Relaxed structures: Fm-3m Au(100) on R-3m NaTlO2(10-14)

5 cells of Au(100) on 2 of NaTlO2(10-14), with [031] along [20-2-1]; the film is strained by +3.3% and +2.4% in the plane and −5.3% along its normal. The learned potential PET-MAD placed the film on the substrate, for up to three pairs of terminations. DFT then relaxed up to 6 Å on each side of the interface, with the rest of the substrate held and the rest of the film rigid, and the same atoms of each slab alone.

The interface (Au30Na20O40Tl20), relaxed in r2SCAN+rVV10:
110
Lattice="0 6.6583 0 -6.7131 0 0 0 0 48" pbc="T T F"
Na -5.032 4.779 7.184
Na -1.676 4.779 7.184
O -6.706 6.567 7.154
O -3.349 6.567 7.154
Tl -5.031 1.352 7.266
Tl -1.675 1.352 7.266
O -3.363 2.926 7.271
O -0.007 2.926 7.271
O -5.035 1.545 9.574
O -1.679 1.545 9.574
Tl -3.357 3.103 9.596
Tl 0 3.103 9.596
O -5.036 4.68 9.648
O -1.679 4.68 9.648
Na -3.357 6.441 9.613
Na -0.001 6.441 9.613
O -3.357 3.227 11.897
O 0 3.227 11.897
Na -5.035 1.472 11.962
Na -1.678 1.472 11.962
Tl -5.035 4.801 11.962
Tl -1.678 4.801 11.962
O -3.357 6.375 12.027
O 0 6.375 12.027
Na -3.357 3.164 14.325
Na 0 3.164 14.325
O -5.035 4.919 14.26
O -1.678 4.919 14.26
Tl -3.357 6.493 14.325
Tl 0 6.493 14.325
O -5.035 1.409 14.39
O -1.678 1.409 14.39
O -3.357 6.612 16.624
O 0 6.612 16.624
Tl -5.035 1.527 16.689
Tl -1.678 1.527 16.689
Na -5.035 4.856 16.689
Na -1.678 4.856 16.689
O -3.357 3.101 16.754
O 0 3.101 16.754
O -5.035 1.645 18.988
O -1.678 1.645 18.988
Tl -3.357 3.219 19.052
Tl 0 3.219 19.052
O -5.035 4.793 19.117
O -1.678 4.793 19.117
Na -3.357 6.548 19.052
Na 0 6.548 19.052
Na -5.035 1.582 21.416
Na -1.678 1.582 21.416
O -3.357 3.337 21.351
O 0 3.337 21.351
Tl -5.035 4.911 21.416
Tl -1.678 4.911 21.416
O -3.357 6.485 21.481
O 0 6.485 21.481
O -5.035 5.029 23.715
O -1.678 5.029 23.715
O -5.035 1.519 23.845
O -1.678 1.519 23.845
Na -3.357 3.274 23.78
Na 0 3.274 23.78
Tl -3.357 6.603 23.78
Tl 0 6.603 23.78
O -3.361 0.058 26.063
O -0.004 0.056 26.068
Tl -5.041 1.646 26.12
Tl -1.678 1.647 26.131
Na -1.669 4.945 26.141
Na -5.048 4.956 26.141
O -3.362 3.229 26.243
O -6.709 3.218 26.264
O -5.03 1.736 28.381
O -1.696 1.71 28.401
Na -3.373 6.595 28.428
Tl -3.355 3.31 28.527
Na -0.06 6.589 28.484
Tl -6.701 3.27 28.583
O -1.676 4.809 28.638
O -5.058 4.877 28.767
Au -5.015 5.747 30.925
Au -1.159 4.502 31.014
Au -6.428 1.774 31.105
Au -2.341 0.514 31.166
Au -3.78 2.971 31.252
Au -4.48 0.942 33.013
Au -5.82 3.819 32.986
Au -3.099 5.092 33.013
Au -0.364 6.385 32.998
Au -1.673 2.499 33.054
Au -3.792 3.039 34.909
Au -2.396 0.447 34.953
Au -6.431 1.748 34.97
Au -1.101 4.443 35.002
Au -5.094 5.706 35.009
Au -4.434 1.08 36.915
Au -1.749 2.411 36.915
Au -5.777 3.743 36.915
Au -3.092 5.075 36.915
Au -0.407 6.406 36.915
Au -2.421 0.412 38.885
Au -6.449 1.744 38.885
Au -3.764 3.075 38.885
Au -1.078 4.407 38.885
Au -5.106 5.739 38.885
Au -4.434 1.079 40.813
Au -1.748 2.41 40.813
Au -5.776 3.742 40.813
Au -3.091 5.074 40.813
Au -0.406 6.405 40.813

The strained slab of Fm-3m Au(100) alone (Au30), relaxed in r2SCAN+rVV10:
30
Lattice="0 6.6583 0 -6.7131 0 0 0 0 23.04" pbc="T T F"
Au -2.427 0.412 6.641
Au -6.455 1.74 6.641
Au -3.78 3.069 6.639
Au -1.086 4.412 6.643
Au -5.117 5.735 6.642
Au -4.443 1.075 8.571
Au -1.762 2.41 8.566
Au -5.789 3.735 8.572
Au -3.104 5.069 8.567
Au -0.416 6.405 8.574
Au -2.432 0.41 10.54
Au -6.462 1.742 10.541
Au -3.775 3.074 10.542
Au -1.092 4.405 10.539
Au -5.117 5.736 10.54
Au -4.447 1.075 12.502
Au -1.761 2.407 12.502
Au -5.789 3.739 12.502
Au -3.104 5.07 12.502
Au -0.419 6.402 12.502
Au -2.433 0.408 14.472
Au -6.461 1.739 14.472
Au -3.776 3.071 14.472
Au -1.09 4.403 14.472
Au -5.118 5.734 14.472
Au -4.446 1.074 16.401
Au -1.761 2.406 16.401
Au -5.788 3.738 16.401
Au -3.103 5.069 16.401
Au -0.418 6.401 16.401
